Relaxed surfaces of LaCu3Ni4O12 (Im-3)

Miller indices refer to the conventional cell with roughly a = 7.4 Å. A slab's termination, or an adsorbate's site, needn't be the most stable one. Unless it was free, the lattice is the bulk crystal's, which may come from another functional.

A (310) slab (15 Cu, 5 La, 20 Ni and 60 O atoms, net moment 22.4 μB), relaxed in r2SCAN with the first 40 atoms held:
100
Lattice="7.2187 0 0 -3.6093 11.4137 0 0 0 27.7067" pbc="T T F"
O 2.344 1.571 11.749
O 4.874 1.571 11.749
Ni 1.805 3.424 11.897
Ni 5.414 3.424 11.897
Cu 0 9.131 11.897
La 3.609 9.131 11.897
O -1.265 5.277 12.045
O 1.265 5.277 12.045
O 0 2.83 12.268
O -1.359 10.331 12.297
O 1.359 10.331 12.297
O 3.609 6.596 12.385
Cu 0 1.141 13.039
Cu 3.609 1.141 13.039
Ni -1.805 6.848 13.039
Ni 1.805 6.848 13.039
O 0 7.1 13.692
O 2.25 3.365 13.78
O 4.968 3.365 13.78
O 3.609 10.866 13.809
O -2.344 8.419 14.032
O 2.344 8.419 14.032
La 0 4.565 14.18
Cu 3.609 4.565 14.18
Ni -1.805 10.272 14.18
Ni 1.805 10.272 14.18
O 2.344 0.712 14.328
O 4.874 0.712 14.328
O 2.25 5.765 14.58
O 4.968 5.765 14.58
O 0 9.679 14.551
O 0 2.03 14.668
Ni 1.805 2.283 15.321
Ni 5.414 2.283 15.321
Cu 0 7.99 15.321
Cu 3.609 7.99 15.321
O 3.609 2.535 15.974
O 0 6.3 16.092
O -2.25 10.214 16.063
O 2.25 10.214 16.063
O 0 4.481 7.83
Ni 1.601 4.663 8.589
Ni 5.618 4.663 8.589
O 0 8.135 8.821
O 3.609 4.753 8.892
O 1.378 1.013 9.295
O 5.84 1.013 9.295
Cu 0 9.829 9.315
O -1.84 9.734 9.496
O 1.84 9.734 9.496
Cu 0 2.166 9.646
La 3.609 2.3 9.605
Ni -1.723 7.874 9.606
Ni 1.723 7.874 9.606
O -1.382 6.103 9.668
O 1.382 6.103 9.668
O 3.609 7.471 9.898
O 1.375 3.391 9.953
O 5.844 3.391 9.953
O 0 11.391 10.109
Cu 3.609 5.719 10.65
Ni 1.788 0.021 10.766
Ni 5.431 0.021 10.766
Cu 0 5.736 10.827
O 0 0.162 11.414
O 3.609 4.006 11.416
O -1.361 7.944 11.524
O 1.361 7.944 11.524
O 1.264 3.876 16.314
O 5.954 3.876 16.314
Cu 0 0.002 16.378
La 3.609 0.02 16.485
Ni -1.806 5.725 16.502
Ni 1.806 5.725 16.502
O -2.364 7.568 16.635
O 2.364 7.568 16.635
O 1.36 1.18 16.773
O 5.858 1.18 16.773
O 0 8.912 16.938
O 3.609 5.147 17.093
Cu 0 3.434 17.623
Ni -1.89 9.159 17.572
Ni 1.89 9.159 17.572
Cu 3.609 3.342 17.737
O -1.38 5.78 18.305
O 1.38 5.78 18.305
O 3.609 9.217 18.295
O 3.609 1.667 18.54
Cu 0 6.948 18.64
O -1.359 10.742 18.58
O 1.359 10.742 18.58
Ni 1.668 1.173 18.681
Ni 5.55 1.173 18.681
O 1.378 2.951 18.752
O 5.841 2.951 18.752
La 3.609 6.913 18.762
O 0 0.795 19.236
O -1.298 8.203 19.159
O 1.298 8.203 19.159
Cu 0 9.653 19.285

A (321) slab (18 Cu, 6 La, 24 Ni and 72 O atoms, net moment 26.1 μB), relaxed in r2SCAN with the first 52 atoms held:
120
Lattice="6.2515 0 0 -2.0838 15.5941 0 0 0 27.8673" pbc="T T F"
O 4.113 15.109 11.679
O 0.569 2.148 11.854
O -0.569 4.665 11.928
O -0.054 7.327 11.953
Cu 2.084 1.114 12.141
Ni 5.21 1.114 12.141
O 3.599 6.394 12.067
Ni 1.042 8.911 12.141
La 4.168 8.911 12.141
O -1.515 11.428 12.216
O 2.138 10.495 12.33
O 3.599 0.08 12.429
O 2.653 13.157 12.355
O 4.222 2.713 12.604
O 2.03 4.297 12.793
Cu 2.084 6.126 13.106
Ni 5.21 6.126 13.106
Ni 1.042 13.923 13.106
Cu 4.168 13.923 13.106
O 2.138 7.955 13.419
O -0.054 9.54 13.608
O 0.569 12.173 13.783
O 2.03 1.757 13.882
O -0.569 14.69 13.858
O 5.683 0.825 13.996
La 0 3.342 14.071
Ni 3.126 3.342 14.071
O 0.569 5.859 14.145
Ni -1.042 11.139 14.071
Cu 2.084 11.139 14.071
O 4.222 4.926 14.259
O 4.737 7.588 14.284
O 3.599 10.105 14.359
O 4.222 12.738 14.534
O 2.03 14.322 14.722
Ni 1.042 0.557 15.035
Cu 4.168 0.557 15.035
Cu 0 8.354 15.035
Ni 3.126 8.354 15.035
O 4.222 2.386 15.348
O 2.03 3.97 15.537
O 2.653 6.603 15.712
O 1.515 9.12 15.787
O 2.03 11.782 15.811
O -0.569 10.849 15.925
Ni 1.042 5.569 16
Cu 4.168 5.569 16
La 0 13.366 16
Ni 3.126 13.366 16
O 2.653 0.289 16.075
O 0.569 2.018 16.213
O 4.222 14.951 16.189
O 1.993 10.66 7.948
O 2.371 12.998 8.045
O -0.766 11.09 8.388
Cu 3.797 11.966 8.407
Ni 0.862 12.057 8.459
O 1.308 2.35 8.558
O 0.507 8.578 8.706
O 0.07 13.754 8.813
O 4.11 15.283 8.983
O 0.408 3.232 9.173
Cu -0.14 1.455 9.295
Cu 2.032 9.419 9.276
Ni -0.986 9.464 9.266
Ni 2.859 1.86 9.543
O 4.664 7.724 9.754
O 4.27 5.267 9.859
O 3.615 10.183 9.931
O 4.093 12.896 10.014
Cu -0.043 6.792 10.093
La 2.065 14.424 10.111
O 4.55 1.353 10.195
O 1.453 5.717 10.195
Ni 3.111 6.615 10.239
Ni -1.057 14.403 10.191
O 1.508 11.913 10.259
O 2.106 0.378 10.398
O 2.704 3.407 10.387
O 2.176 8.223 10.669
O -0.062 9.874 10.937
Ni 1.091 4.005 11.072
Cu 4.186 4.02 11.207
Ni 3.139 11.68 11.213
Cu 0.007 11.686 11.256
O 0.016 13.511 11.49
O -0.551 4.576 16.297
O 0.112 7.153 16.424
O 4.049 8.752 16.774
Cu 2.168 2.727 16.894
Ni 5.249 2.801 16.932
Ni 0.973 10.541 16.952
Cu 4.12 10.587 16.962
O 4.233 12.403 17.174
O 2.064 13.954 17.574
O 3.658 3.519 17.657
O 4.769 0.998 17.768
O 4.03 6.289 17.77
Ni -0.996 7.783 17.855
La 1.99 7.877 17.947
Ni 1.089 15.522 17.884
Cu 0.069 0.027 18.01
O 1.541 5.408 17.982
O 2.568 10.455 18.046
O 0.071 9.284 18.115
O 0.453 11.954 18.188
O 2.407 1.547 18.42
O -0.496 14.586 18.363
O -0.07 3.329 18.62
Cu 2.163 12.375 18.674
Ni 3.163 4.962 18.841
Ni -1.138 12.832 18.786
Cu -0.055 5.174 18.919
O -0.045 6.978 19.179
Ni 1.184 2.352 19.498
O 0.122 0.909 19.687
O 3.624 12.708 19.668
La 4.326 2.388 19.775
O 4.651 4.801 19.886
O 2.305 3.706 19.993
